Relaxed structures: amorphous Si68Li16P16 oxide

A learned potential made each cell by melting and quenching, and DFT then relaxed it at 0 K.

A cell of the glass, with its volume free (Li6O66P6Si24), relaxed in r2SCAN+rVV10:
102
Lattice="11.4134 0 0 0 11.4134 0 0 0 11.4134" pbc="T T T"
O 1.109 1.389 0.036
O 10.233 6.083 0.142
O 7.695 8.027 0.077
O 2.653 5.873 0.236
O 10.516 9.126 0.341
O 4.315 10.249 0.463
Si 2.764 4.305 0.602
P 0.347 2.488 0.686
O 1.242 3.756 0.834
Si 5.246 0.115 0.929
O 8.225 4.906 1.013
O 1.346 10.27 1.155
Li 2.275 0.377 1.266
O 0.507 7.585 1.395
O 4.245 1.284 1.459
P 9.475 5.575 1.452
Si 0.249 9.212 1.546
Si 7.97 8.104 1.685
O 3.603 3.841 1.935
O 11.242 2.074 2.093
O 9.119 7.052 2.09
O 8.331 9.634 2.094
O 6.208 11.136 2.128
O 10.431 4.996 2.419
O 6.595 7.697 2.456
Si 3.707 2.353 2.59
O 2.227 1.738 2.817
Si 7.438 10.605 3.042
Li 11.078 6.711 3.135
O 11.077 9.459 3.067
O 4.497 8.982 3.417
Si 0.72 1.821 3.461
O 8.146 0.468 3.688
Si 5.949 8.352 3.779
O 4.5 2.256 3.993
O 2.091 9.578 3.955
O 0.51 0.344 4.061
O 6.856 9.642 4.223
Si 0.61 10.151 4.163
O 0.619 3.019 4.489
Si 3.566 9.675 4.545
O 9.78 2.188 4.756
O 10.391 7 4.836
O 3.905 11.237 4.778
O 5.768 7.342 5.03
Si 8.905 0.915 5.051
Si 4.226 1.311 5.309
O 9.425 4.607 5.349
Si 10.723 3.497 5.436
O 9.703 10.933 5.456
O 0.325 9.715 5.725
P 10.311 5.877 5.812
O 0.196 4.993 5.852
O 3.787 8.832 5.924
O 3.004 1.905 6.188
O 5.493 1.28 6.279
Si 4.792 7.603 6.304
O 7.988 1.052 6.368
P 10.646 10.424 6.577
O 3.995 6.26 6.682
O 10.816 2.833 6.948
O 11.368 0.242 7.174
Si 6.669 0.684 7.192
O 9.861 6.308 7.202
O 2.631 4.189 7.539
O 6.397 10.521 7.485
Si 2.784 2.576 7.649
O 5.653 8.011 7.608
O 10.048 9.56 7.593
Si 11.347 1.706 7.911
Si 3.529 5.453 7.993
Li 10.399 7.82 8.097
O 1.473 1.951 8.336
Li 8.798 5.297 8.339
Si 6.152 9.269 8.457
O 6.819 1.363 8.631
O 4.079 2.306 8.62
O 4.795 4.838 8.836
O 2.762 6.44 9.011
O 10.412 1.572 9.212
O 7.543 8.899 9.221
O 8.883 3.853 9.442
O 7.62 6.399 9.576
O 5.021 9.58 9.603
Si 4.615 3.447 9.652
O 9.682 7.816 9.907
O 2.688 10.505 9.939
P 8.16 7.705 10.034
Si 9.513 2.595 10.111
Si 6.839 1.673 10.198
O 0.804 7.415 10.271
O 6.032 3.094 10.361
Si 2.344 6.967 10.477
P 3.762 9.683 10.515
Li 7.67 4.759 10.636
O 8.323 1.692 10.798
O 3.455 3.572 10.767
Li 1.012 10.975 10.787
O 3.35 8.226 10.854
O 6.005 0.556 11.01
Si 10.939 7.558 11.31
O 10.525 2.985 11.362

A cell of the glass, with its volume free (Li5O63P5Si24), relaxed in r2SCAN+rVV10:
97
Lattice="11.2194 0 0 0 11.2194 0 0 0 11.2194" pbc="T T T"
Si 7.176 9.935 0.071
O 6.809 1.817 0.296
O 7.558 8.361 0.375
O 5.581 10.001 0.374
O 5.311 3.929 0.632
O 2.508 2.707 0.742
O 3.44 0.231 0.797
P 8.938 7.76 0.767
O 9.449 3.069 0.859
Si 4.74 5.402 1.005
O 8.553 6.29 1.085
O 7.904 10.846 1.265
O 11.188 0.473 1.405
Si 4.679 10.725 1.512
O 3.264 5.148 1.64
Li 9.864 10.381 1.611
Si 7.101 0.994 1.653
O 5.978 6.156 1.783
O 9.614 8.498 1.839
Si 2.553 3.734 1.981
P 8.815 3.166 2.171
O 5.676 0.57 2.29
O 7.653 4.192 2.284
Si 7.48 5.807 2.261
O 1.009 3.943 2.437
O 8.083 1.85 2.639
O 4.133 9.698 2.631
Si 0.47 0.324 2.875
O 3.38 3.05 3.212
O 1.976 11.039 3.181
O 9.766 3.548 3.339
Si 0.15 3.243 3.609
O 8.114 6.414 3.61
O 10.723 10.383 3.585
O 0.341 1.675 3.797
Si 3.034 10.024 3.78
O 4.792 5.043 3.951
O 2.338 8.665 4.296
P 4.213 3.762 4.385
O 5.415 2.68 4.543
O 9.377 8.415 4.835
Si 8.937 6.863 4.931
Si 9.943 9.918 4.886
O 8.617 10.926 4.901
O 0.527 3.937 5.006
O 3.758 10.735 5.049
O 1.632 6.364 5.246
O 10.245 6.013 5.372
Si 2.337 7.754 5.624
O 3.43 3.655 5.652
O 6.302 10.544 5.686
Si 0.469 5.366 5.763
O 7.337 1.59 5.878
P 7.633 0.078 6.021
Si 5.854 2.345 6.054
O 7.86 6.657 6.108
O 3.866 7.633 6.182
O 10.799 10.157 6.229
Si 4.769 10.915 6.257
Li 1.915 3.192 6.562
O 4.914 1.219 6.769
O 1.482 8.453 6.825
O 6.077 3.642 6.944
O 0.839 4.901 7.262
Si 0.496 9.573 7.434
O 8.15 10.927 7.358
O 6.172 8.047 7.539
Si 4.551 8.276 7.502
O 4.437 9.901 7.467
Si 7.378 6.954 7.589
O 1.435 1.931 7.716
O 1.354 10.731 8.15
Si 5.919 4.411 8.345
O 6.972 5.634 8.373
O 8.506 7.757 8.433
Li 7.391 9.529 8.355
O 4.435 5.01 8.568
O 10.765 8.945 8.581
P 1.003 0.963 8.736
O 10.732 6.298 8.799
O 3.91 7.643 8.817
Si 0.679 5.124 8.91
Li 9.076 0.211 9.051
Si 9.988 7.644 9.108
O 10.802 0.963 9.234
O 2.081 5.868 9.397
Si 3.651 6.159 9.441
O 6.397 3.399 9.5
O 0.305 3.901 9.773
O 7.717 10.374 9.896
O 1.949 1.001 9.998
O 4.409 1.952 10.332
Li 10.767 2.551 10.744
O 9.812 7.738 10.72
Si 5.715 2.773 10.81
O 4.401 6.237 10.877
Si 3.039 1.477 11.07

A cell of the glass, with its volume free (Li6O66P6Si24), relaxed in r2SCAN+rVV10:
102
Lattice="11.3425 0 0 0 11.3425 0 0 0 11.3425" pbc="T T T"
O 10.985 3.99 0.019
O 4.105 6.541 0.145
P 0.048 10.938 0.098
Si 4.274 11.303 0.134
O 7.956 0.638 0.209
O 3.505 1.401 0.164
O 7.659 9.411 0.415
O 3.313 10.131 0.641
O 1.851 5.38 0.676
O 0.66 9.622 0.675
P 6.846 8.156 0.923
O 11.206 0.726 1.044
O 6.476 2.648 0.972
O 5.549 0.138 1.092
Si 6.973 4.189 1.087
O 8.615 4.247 1.136
Si 6.82 1.105 1.291
Si 2.951 6.435 1.285
O 7.839 7.154 1.378
Si 2.1 9.454 1.427
O 2.271 7.87 1.562
O 5.776 8.595 1.846
O 6.3 4.961 2.29
O 3.571 5.866 2.636
O 7.279 0.997 2.825
O 1.889 10.257 2.805
Li 8.137 7.357 3.272
Li 5.844 9.204 3.778
O 2.457 1.351 3.903
Si 6.702 4.925 3.885
Si 1.618 11.302 3.964
O 6.888 3.327 4.141
Si 4.102 6.41 4.104
O 0.076 0.416 4.208
Si 7.538 1.879 4.164
O 9.178 2.025 4.221
O 8.06 5.69 4.192
O 8.102 8.978 4.191
Li 9.828 5.091 4.308
O 4.398 7.933 4.259
O 5.315 5.429 4.588
O 0.385 5.044 4.693
Si 10.138 0.985 4.991
O 2.734 6.057 5.033
O 5.068 10.634 5.052
Si 2.881 2.097 5.294
O 2.417 3.651 5.284
Li 3.822 9.304 5.267
O 2.15 10.449 5.286
P 1.685 5.02 5.4
O 6.945 1.14 5.462
Si 8.802 9.553 5.45
O 9.25 11.118 5.512
O 4.44 1.9 5.557
Si 5.457 0.596 5.834
O 10.348 8.886 5.82
O 10.638 1.9 6.291
O 1.998 1.386 6.491
Si 1.952 11.129 6.754
O 1.48 5.273 6.937
O 7.97 9.35 6.857
P 11.237 9.136 7.064
O 0.411 10.671 7.118
O 1.01 8.223 7.238
O 5.413 0.448 7.483
O 8.656 2.754 7.526
P 10.198 2.454 7.651
O 10.893 3.824 7.815
O 3.044 10.701 7.836
O 10.473 6.367 8.013
Si 0.317 5.272 8.051
O 8.145 5.259 8.21
Si 8.541 9.224 8.337
O 10.211 9.346 8.257
Si 4.217 0.276 8.535
Si 7.912 3.724 8.639
O 10.518 1.575 8.793
O 6.309 3.564 8.776
O 3.495 1.713 8.897
Si 9.104 6.353 8.913
O 8.342 7.754 8.948
Li 10.957 11.126 8.862
O 5.115 6.021 9.309
O 8.031 10.376 9.34
O 1.02 5.317 9.493
O 4.024 8.284 9.605
Si 5.517 4.527 9.846
O 4.753 11.038 9.944
O 8.747 3.423 10.002
O 0.826 0 10.213
Si 3.272 2.451 10.314
P 4.789 7.25 10.271
O 4.217 3.758 10.374
O 9.472 5.885 10.421
O 1.776 3.058 10.537
Li 0.166 1.891 10.706
O 6.192 7.683 10.841
Si 1.119 4.513 10.893
O 9.991 10.382 10.936
Si 8.375 10.56 10.928
O 6.548 4.865 11.028
Si 9.437 4.416 11.108

A cell of the glass, with its volume free (Li6O66P6Si24), relaxed in r2SCAN+rVV10:
102
Lattice="11.5668 0 0 0 11.5668 0 0 0 11.5668" pbc="T T T"
O 2.664 8.716 0.009
O 0.115 9.464 0.01
Si 9.017 2.511 0.137
O 4.916 1.869 0.543
O 9.506 3.987 0.535
O 7.471 2.42 0.623
O 5.95 11.11 0.617
O 1.051 1.53 0.671
O 8.856 6.372 0.704
O 7.13 8.77 0.942
Si 1.329 8.869 0.918
O 10.084 1.565 0.958
Li 9.111 8.368 1.097
O 5.929 6.386 1.322
O 1.044 7.396 1.522
Si 5.254 0.625 1.557
P 11.501 1.65 1.623
Si 9.089 5.063 1.661
Si 6.258 7.83 1.959
O 1.501 9.963 2.102
O 3.84 0.108 2.163
O 4.851 8.558 2.283
O 10.248 8.806 2.398
O 0.009 2.957 2.479
O 7.814 4.633 2.545
O 11.4 0.476 2.631
O 10.345 5.29 2.631
O 6.264 0.959 2.752
O 1.303 5.293 3.125
Si 1.326 6.922 3.054
O 7.207 7.646 3.246
Si 11.526 4.396 3.298
Si 0.797 10.867 3.257
O 2.683 7.623 3.528
Si 4.063 8.417 3.734
P 10.604 8.645 3.838
Si 3.567 11.475 3.783
O 1.973 0.068 4.041
O 0.13 7.48 4.01
O 6.146 3.169 4.079
Si 7.354 4.231 4.075
O 3.949 9.955 4.215
O 11.449 9.954 4.233
Si 5.979 1.531 4.272
O 4.405 1.067 4.526
O 4.989 7.392 4.565
Si 6.577 7.146 4.661
O 8.652 3.646 4.833
O 11.207 4.166 4.849
O 6.906 5.584 4.849
O 9.573 8.328 4.837
O 6.931 0.953 5.366
Si 9.964 3.735 5.831
O 7.096 8.035 5.888
Li 10.148 6.923 5.962
Li 8.453 1.528 6.136
O 10.088 2.38 6.577
O 3.627 8.557 6.574
O 9.712 5.045 6.848
Li 6.407 0.54 7.088
O 0.126 0.08 7.174
O 1.02 9.278 7.28
O 1.223 6.737 7.409
Si 7.114 7.816 7.464
O 10.478 7.867 7.484
O 2.579 11.22 7.534
O 4.693 1.004 7.712
Li 10.188 1.008 7.756
O 7.661 6.351 7.788
P 0.362 7.833 7.825
P 1.108 10.747 7.772
P 4.269 8.689 7.86
O 8.034 1.066 7.992
Si 8.681 5.142 8.12
O 5.592 7.881 8.077
O 7.963 9.009 8.133
O 4.742 10.171 8.222
O 7.906 3.744 8.281
P 3.905 11.555 8.419
Si 7.842 2.266 8.994
O 3.386 8.285 9.091
O 0.976 10.677 9.348
O 0.401 8.135 9.406
Si 8.625 9.365 9.542
O 10.05 10.123 9.54
O 9.289 5.541 9.603
O 3.515 0.144 9.842
O 6.433 2.274 9.847
Si 11.514 9.577 9.992
O 9.074 2.225 10.125
O 8.929 8.034 10.438
O 7.547 10.234 10.378
O 6.908 6.294 10.487
Si 8.508 6.487 10.66
Si 3.842 8.127 10.655
O 5.184 9 10.826
O 4.254 6.569 10.901
Li 2.662 1.021 11.286
Si 6.083 2.718 11.355
O 5.56 4.249 11.4
Si 5.627 5.85 11.395
Si 6.42 9.807 11.443

A cell of the glass, with its volume free (Li5O63P5Si24), relaxed in r2SCAN+rVV10:
97
Lattice="10.8931 0 0 0 10.8931 0 0 0 10.8931" pbc="T T T"
O 5.681 2.511 0.064
O 8.197 6.948 0.096
Si 6.352 1.037 0.183
Li 9.285 0.968 0.24
O 6.43 8.877 0.299
Li 0.23 4.726 0.417
Si 4.521 5.502 0.377
O 2.148 0.611 0.602
O 5.037 0.166 0.703
O 3.141 6.276 0.656
P 9.637 6.909 0.662
Si 2.581 7.771 0.926
O 7.655 0.931 0.996
O 9.953 8.311 1.176
O 3.833 8.766 1.183
Si 5.244 9.524 1.183
O 1.063 3.42 1.439
O 10.343 0.061 1.507
Li 0.779 1.322 1.565
O 9.775 5.781 1.636
Li 3.487 0.831 1.748
O 5.099 4.947 1.796
Si 9.914 9.628 2.213
O 1.785 7.689 2.327
O 5.74 9.692 2.716
O 8.402 9.581 2.765
Si 1.663 3.521 2.884
Li 9.383 4.587 3.012
O 3.008 4.396 3.208
O 2.11 1.947 3.306
Si 4.567 4.793 3.303
O 10.855 9.166 3.47
Si 7.068 9.322 3.561
Si 1.092 8.058 3.736
O 0.477 4.098 3.905
O 7.863 4.053 3.934
O 6.886 7.749 3.916
O 5.377 3.519 3.996
O 4.884 6.064 4.25
O 0.466 6.703 4.365
O 3.457 0.033 4.574
P 6.788 3.348 4.638
O 6.941 1.81 4.697
Si 2.387 1.255 4.769
O 2.164 8.629 4.796
Si 5.727 7.278 4.943
O 7.09 10.175 4.951
Si 0.629 5.268 5.057
O 4.722 8.526 5.204
O 1.014 0.575 5.287
O 9.275 0.802 5.39
Si 3.417 9.457 5.351
Si 7.682 0.631 5.547
O 2.886 2.443 5.743
O 2.082 5.055 5.708
O 6.689 3.768 6.132
O 10.392 5.02 6.174
Si 10.644 0.798 6.25
O 6.511 6.873 6.289
Si 2.773 3.864 6.543
O 4.245 4.458 6.768
O 9.125 8.512 6.804
O 3.26 9.902 6.9
O 10.849 2.181 7.021
O 7.284 0.802 7.128
Si 5.676 4.091 7.384
O 10.546 10.519 7.377
Si 10.191 5.453 7.734
Si 7.186 6.546 7.718
O 8.695 6.006 7.828
O 1.949 3.606 7.9
P 9.615 9.37 7.878
O 0.464 6.484 8.135
O 6.308 5.277 8.233
O 1.849 8.377 8.17
Si 0.529 2.924 8.339
O 5.485 2.847 8.367
P 2.923 9.468 8.381
P 7.771 0.636 8.611
O 8.412 10.082 8.646
O 10.4 4.133 8.702
O 6.974 7.722 8.809
O 2.12 10.709 8.888
O 8.745 1.631 9.085
O 10.35 8.767 9.085
O 4.108 9.107 9.16
Si 0.718 7.671 9.261
O 6.506 0.491 9.463
O 0.816 1.937 9.581
O 3.454 1.899 9.588
Si 4.664 2.904 9.776
Si 2.149 1.033 9.992
O 4.152 4.382 10.172
O 10.617 6.596 10.408
Si 6.788 7.535 10.396
O 1.622 8.124 10.584
O 5.656 6.462 10.703

A cell of the glass, with its volume free (Li6O66P6Si24), relaxed in r2SCAN+rVV10:
102
Lattice="11.4115 0 0 0 11.4115 0 0 0 11.4115" pbc="T T T"
O 9.253 10.548 0.297
O 3.783 1.955 0.543
O 9.831 5.655 0.648
Si 10.739 6.993 0.626
O 1.183 2.061 0.672
O 6.301 2.485 0.938
O 3.249 10.354 0.871
Si 8.325 5.247 0.996
O 9.628 8.124 0.967
O 4.689 6.54 1.12
O 6.331 10.661 1.072
Si 11.078 2.127 1.189
Si 6.015 7.424 1.185
Si 3.653 5.319 1.291
O 7.302 6.447 1.27
Si 4.836 2.529 1.614
Si 9.553 9.578 1.605
O 0.46 7.08 1.731
O 4.458 4.062 1.918
O 10.783 3.486 2.044
O 10.77 0.944 2.207
O 8.426 4.306 2.347
O 2.512 5.698 2.343
O 10.967 9.872 2.332
O 6.06 8.443 2.457
Si 6.694 9.944 2.498
O 8.315 9.807 2.61
Li 2.797 9.965 2.553
Si 1.7 7.058 2.787
O 4.859 1.619 2.915
O 2.594 8.3 3.024
P 9.68 3.803 3.136
Si 11.356 11.211 3.163
O 1.569 0.026 3.361
O 10.249 5.129 3.747
O 6.115 10.833 3.697
O 9.379 2.73 4.07
Si 5.248 0.693 4.171
O 0.979 6.68 4.229
O 2.357 2.367 4.46
O 10.682 11.159 4.604
O 3.805 0.156 4.736
Si 2.293 0.746 4.669
Si 0.048 5.52 4.773
Li 4.219 6.176 5.047
O 0.844 4.167 5.127
O 6.036 1.625 5.208
O 3.329 4.576 5.229
P 2.271 3.575 5.519
O 6.912 4.075 5.831
O 5.941 6.391 5.761
O 1.424 0.36 5.96
O 10.727 6.226 6.049
Si 11.245 11.32 6.135
Si 6.591 2.535 6.383
Li 0.173 8.179 6.449
P 6.778 5.468 6.528
O 10.519 1.245 6.715
O 9.806 3.902 6.666
O 8.218 5.992 6.789
O 5.821 10.565 6.81
O 2.176 3.009 6.886
O 11.152 9.981 6.949
O 7.982 2.003 6.993
Si 9.741 5.449 7.09
Si 9.544 2.399 7.207
O 3.722 9.12 7.189
P 4.428 10.428 7.242
O 5.438 2.775 7.512
O 3.68 0.185 7.754
Li 2.464 1.537 7.936
O 6.255 5.179 7.982
O 0.773 7.621 8.158
Li 2.468 8.475 8.403
Si 5.23 4.013 8.536
O 10.236 5.817 8.566
Li 11.168 9.243 8.635
O 3.776 4.675 8.68
O 9.817 2.602 8.805
Si 0.243 6.471 9.118
O 1.274 5.216 9.279
O 9.45 0.166 9.537
O 9.544 9.098 9.602
Si 2.586 4.456 9.769
O 2.341 2.833 9.856
Si 9.271 1.726 10.015
O 5.63 3.54 10.019
O 2.524 9.313 10.033
O 7.362 10.323 10.081
O 7.691 1.907 10.233
P 8.914 10.276 10.199
O 4.735 10.519 10.297
O 2.486 0.35 10.371
O 11.394 7.095 10.585
P 3.193 10.384 10.803
Si 6.845 3.063 10.959
Si 6.073 9.966 11.042
Si 2.446 1.8 11.112
O 7.797 4.337 11.194
O 3.032 4.948 11.247
O 6.07 8.357 11.256
O 10.079 2.07 11.35
